Relaxed structures: P21/c ZrO2(11-1) on C2/c BiO2(11-1)

1 cell of ZrO2(11-1) on 1 of BiO2(11-1), with [101] along [1-10]; the film is strained by +2.0% and −1.5% in the plane and −0.1% along its normal. The learned potential PET-MAD placed the film on the substrate, for up to three pairs of terminations. DFT then relaxed up to 6 Å on each side of the interface, with the rest of the substrate held and the rest of the film rigid, and the same atoms of each slab alone.

The interface (20 Bi, 88 O and 24 Zr atoms), relaxed in r2SCAN+rVV10:
132
Lattice="6.6965 0 0 -3.0745 6.6709 0 0 0 51.84" pbc="T T F"
O 3.958 3.484 6.717
Bi -0.617 3.845 6.904
O -0.66 5.941 7.114
O 1.191 3.727 8.47
Bi 3.251 3.611 8.636
O 3.41 5.747 8.574
Bi 1.599 0.109 8.787
O -1.305 3.583 8.896
O 3.152 1.493 8.991
O 0.214 1.305 9.752
Bi 0.166 3.35 10.506
O -0.77 5.838 10.455
Bi 5.12 0.085 10.582
O 2.899 4.09 10.691
O 5.043 2.141 11.306
O 1.921 1.859 12.083
O 3.353 6.521 12.34
Bi 3.62 3.129 12.454
Bi -1.266 6.465 12.454
O 0.812 6.409 12.569
O -1.375 4.383 12.811
O 2.2 4.149 13.585
O 4.249 2.13 14.208
Bi 2.146 6.215 14.286
Bi 0.39 2.961 14.391
O 1.361 0.376 14.469
O 0.335 5.027 15.092
O 3.91 4.793 15.865
O 1.724 2.768 16.108
Bi 3.801 2.712 16.222
Bi -1.084 6.047 16.222
O -0.818 2.655 16.337
O 3.692 0.63 16.579
O 0.571 0.396 17.352
O -0.455 5.047 17.976
Bi 0.516 2.462 18.054
O 3.353 3.294 18.237
Bi 2.382 5.879 18.159
O 5.402 1.274 18.86
O 2.28 1.04 19.633
O 3.716 5.686 19.876
Bi 3.989 2.303 19.983
Bi -0.914 5.635 19.97
O 1.155 5.579 20.141
O -1.009 3.568 20.329
O 2.546 3.313 21.081
O 4.694 1.315 21.688
Bi 0.741 2.093 21.86
Bi 2.495 5.35 21.871
O -1.397 6.199 22.013
O 0.73 4.107 22.69
O 4.379 3.937 23.329
O 2.192 1.837 23.447
Bi 4.26 1.854 23.713
Bi -0.691 5.215 23.691
O -0.391 1.772 23.903
O 1.048 6.401 23.91
Bi 1.301 1.463 25.449
O -1.407 5.854 25.5
O 3.606 2.128 25.663
O 1.443 3.1 26.886
O -1.34 3.691 27.36
O 3.134 0.471 27.602
Zr 3.425 2.819 27.649
O 0.205 0.714 27.762
O 3.194 4.91 27.818
Zr -1.462 5.677 27.886
Zr 1.903 6.445 28.282
Zr 0.156 2.76 28.457
O 0.46 4.943 28.804
O 4.91 1.8 28.997
O 2.11 2.569 29.312
O -1.757 5.502 29.949
O 2.193 6.213 30.341
O -0.086 3.03 30.608
Zr 0.178 5.31 30.888
O 3.136 0.68 31.095
Zr 5.086 1.608 31.16
Zr 1.863 2.288 31.318
O 3.835 3.21 31.43
Zr 3.666 5.253 31.582
O 0.333 0.835 31.899
O 1.676 4.345 32.087
O -1.108 5.158 32.477
O 4.847 1.183 33.158
O 2.09 2.015 33.538
O 3.415 5.488 33.731
Zr 0.097 1.093 34.047
O -0.067 3.147 34.198
Zr 1.908 4.044 34.312
Zr -1.332 4.749 34.486
O 0.644 5.646 34.602
Zr 3.554 1.028 34.752
O 3.86 3.304 35.067
O 1.561 0.111 35.26
O 5.501 0.942 35.642
O 1.685 3.638 36.323
O -1.072 4.47 36.704
O 3.327 1.272 36.896
Zr 3.632 3.548 37.212
O 3.468 5.602 37.363
Zr -1.254 6.499 37.478
Zr 5.277 0.533 37.651
O 0.557 1.431 37.768
Zr 0.392 3.483 37.917
O 0.698 5.76 38.232
O 5.096 2.566 38.425
O 2.338 3.397 38.808
O -1.477 6.093 39.488
O 5.537 0.254 39.869
O 0.157 3.74 40.054
Zr 0.464 6.003 40.36
O 3.361 1.37 40.487
Zr 5.343 2.299 40.631
Zr 2.087 2.947 40.836
O 4.067 3.889 40.935
Zr 3.918 5.957 41.074
O 0.563 1.556 41.405
O 1.918 5.034 41.593
O -0.823 5.781 41.997
O 5.051 1.85 42.622
O 2.314 2.744 42.983
O 3.66 6.242 43.168
Zr 0.304 1.787 43.678
Zr 2.204 4.758 43.675
O 0.231 3.866 43.964
Zr -1.107 5.488 43.967
Zr 3.878 1.73 44.23
O 0.931 6.269 44.233
O 3.954 4.087 44.579
O 1.86 0.793 44.667
O 5.621 1.68 45.123

The strained slab of P21/c ZrO2(11-1) alone (48 O and 24 Zr atoms), relaxed in r2SCAN+rVV10:
72
Lattice="6.6965 0 0 -3.0745 6.6709 0 0 0 32" pbc="T T F"
O 1.568 2.902 6.869
O -1.36 3.794 7.316
O 3.243 0.52 7.419
Zr 3.324 2.856 7.758
O 3.193 4.99 7.757
O 0.26 0.724 8.02
Zr -1.476 5.773 8.012
Zr 0.202 2.808 8.305
Zr 1.918 6.506 8.305
O 0.453 5.024 8.814
O 4.883 1.854 9.006
O 2.139 2.747 9.364
O -1.762 5.48 9.985
O 2.194 6.228 10.384
O -0.068 3.047 10.596
Zr 0.198 5.303 10.912
O 3.115 0.703 11.043
Zr 5.102 1.649 11.148
Zr 1.85 2.294 11.355
O 3.834 3.222 11.49
Zr 3.652 5.262 11.622
O 0.336 0.851 11.921
O 1.669 4.356 12.123
O -1.109 5.171 12.494
O 4.846 1.196 13.174
O 2.089 2.028 13.555
O 3.413 5.501 13.748
Zr 0.096 1.107 14.063
O -0.068 3.16 14.215
Zr 1.907 4.057 14.329
Zr -1.333 4.762 14.502
O 0.643 5.66 14.619
Zr 3.553 1.041 14.768
O 3.858 3.318 15.083
O 1.56 0.124 15.276
O 5.5 0.955 15.659
O 1.684 3.651 16.34
O -1.073 4.483 16.72
O 3.326 1.285 16.913
Zr 3.63 3.562 17.229
O 3.466 5.615 17.38
Zr -1.255 6.512 17.494
Zr 5.276 0.546 17.668
O 0.555 1.444 17.784
Zr 0.39 3.496 17.934
O 0.696 5.773 18.249
O 5.095 2.579 18.442
O 2.337 3.41 18.824
O -1.478 6.107 19.505
O 5.536 0.268 19.886
O 0.155 3.753 20.071
Zr 0.463 6.016 20.376
O 3.36 1.383 20.503
Zr 5.342 2.312 20.648
Zr 2.086 2.96 20.852
O 4.066 3.902 20.951
Zr 3.917 5.971 21.09
O 0.561 1.57 21.422
O 1.917 5.047 21.61
O -0.824 5.794 22.014
O 5.049 1.863 22.639
O 2.313 2.757 23
O 3.659 6.256 23.184
Zr 0.303 1.8 23.695
Zr 2.203 4.771 23.692
O 0.23 3.879 23.981
Zr -1.109 5.502 23.984
Zr 3.877 1.743 24.247
O 0.929 6.282 24.25
O 3.953 4.1 24.595
O 1.859 0.807 24.684
O 5.62 1.694 25.14
